Relaxed structures: Ti3ZnN2

One point defect at a time was put into Ti3ZnN2: N vacancy; Zn vacancy. The perfect cell has 48 atoms. Its lattice was held, and the atoms relaxed.

A neutral N vacancy in Ti3ZnN2 (P63/mmc), 48-atom cell, relaxed in r2SCAN:
{"group": "P3m1", "cell": {"a": 6.049, "c": 17.966}, "sites": [["N", "1a", 0, 0, 0.9304], ["N", "1c", "2/3", "1/3", 0.07], ["N", "1c", "2/3", "1/3", 0.4306], ["N", "3d", 0.0006, 0.5003, 0.9304], ["N", "3d", 0.1659, 0.3319, 0.4308], ["N", "3d", 0.1667, 0.3335, 0.0699], ["N", "3d", 0.5001, 0.0001, 0.5693], ["Ti", "1a", 0, 0, 0.1281], ["Ti", "1a", 0, 0, 0.3721], ["Ti", "1b", "1/3", "2/3", 0], ["Ti", "1b", "1/3", "2/3", 0.5014], ["Ti", "1c", "2/3", "1/3", 0.6269], ["Ti", "1c", "2/3", "1/3", 0.8729], ["Ti", "3d", 0.0026, 0.5013, 0.3707], ["Ti", "3d", 0.1665, 0.333, 0.8722], ["Ti", "3d", 0.1704, 0.3408, 0.6303], ["Ti", "3d", 0.3333, 0.1666, 0.0002], ["Ti", "3d", 0.3412, 0.1706, 0.4977], ["Ti", "3d", 0.5001, 0.0003, 0.1279], ["Zn", "1b", "1/3", "2/3", 0.2492], ["Zn", "1b", "1/3", "2/3", 0.7509], ["Zn", "3d", 0.3303, 0.1652, 0.2498], ["Zn", "3d", 0.3356, 0.1678, 0.7502]]}

A neutral N vacancy in Ti3ZnN2 (P63/mmc), 48-atom cell, relaxed in PBEsol:
{"group": "P3m1", "cell": {"a": 6.018, "c": 17.813}, "sites": [["N", "1a", 0, 0, 0.9303], ["N", "1c", "2/3", "1/3", 0.0699], ["N", "1c", "2/3", "1/3", 0.4304], ["N", "3d", 0.0004, 0.5002, 0.9302], ["N", "3d", 0.1657, 0.3315, 0.4309], ["N", "3d", 0.1667, 0.3334, 0.07], ["N", "3d", 0.5001, 0.0003, 0.5696], ["Ti", "1a", 0, 0, 0.1276], ["Ti", "1a", 0, 0, 0.3726], ["Ti", "1b", "1/3", "2/3", 0], ["Ti", "1b", "1/3", "2/3", 0.5014], ["Ti", "1c", "2/3", "1/3", 0.6269], ["Ti", "1c", "2/3", "1/3", 0.8729], ["Ti", "3d", 0.0028, 0.5014, 0.3711], ["Ti", "3d", 0.1665, 0.3331, 0.8726], ["Ti", "3d", 0.1699, 0.3399, 0.6299], ["Ti", "3d", 0.3333, 0.1667, 0.0001], ["Ti", "3d", 0.342, 0.171, 0.4976], ["Ti", "3d", 0.5001, 0.0003, 0.1275], ["Zn", "1b", "1/3", "2/3", 0.2491], ["Zn", "1b", "1/3", "2/3", 0.7507], ["Zn", "3d", 0.331, 0.1655, 0.2498], ["Zn", "3d", 0.3343, 0.1671, 0.7501]]}

A neutral Zn vacancy in Ti3ZnN2 (P63/mmc), 48-atom cell, relaxed in r2SCAN:
{"group": "P-6m2", "cell": {"a": 6.049, "c": 17.966}, "sites": [["N", "2h", "1/3", "2/3", 0.1773], ["N", "2i", "2/3", "1/3", 0.3183], ["N", "6n", 0.167, 0.334, 0.3184], ["N", "6n", 0.3333, 0.1667, 0.1782], ["Ti", "2g", 0, 0, 0.2489], ["Ti", "2h", "1/3", "2/3", 0.3769], ["Ti", "2i", "2/3", "1/3", 0.1194], ["Ti", "6n", 0.166, 0.3321, 0.1195], ["Ti", "6n", 0.333, 0.1665, 0.3769], ["Ti", "6n", 0.5002, 0.0003, 0.248], ["Zn", "1b", 0, 0, 0.5], ["Zn", "3j", 0.5024, 0.0048, 0], ["Zn", "3k", 0.5004, 0.0008, 0.5]]}

A neutral Zn vacancy in Ti3ZnN2 (P63/mmc), 48-atom cell, relaxed in PBEsol:
{"group": "P-6m2", "cell": {"a": 6.018, "c": 17.813}, "sites": [["N", "2g", 0, 0, 0.1773], ["N", "2h", "1/3", "2/3", 0.3183], ["N", "6n", 0.3328, 0.1664, 0.3184], ["N", "6n", 0.5002, 0.0004, 0.178], ["Ti", "2g", 0, 0, 0.3763], ["Ti", "2h", "1/3", "2/3", 0.1201], ["Ti", "2i", "2/3", "1/3", 0.2485], ["Ti", "6n", 0.1669, 0.3338, 0.2481], ["Ti", "6n", 0.333, 0.1665, 0.12], ["Ti", "6n", 0.5002, 0.0004, 0.3763], ["Zn", "1f", "2/3", "1/3", 0.5], ["Zn", "3j", 0.1688, 0.3376, 0], ["Zn", "3k", 0.167, 0.334, 0.5]]}
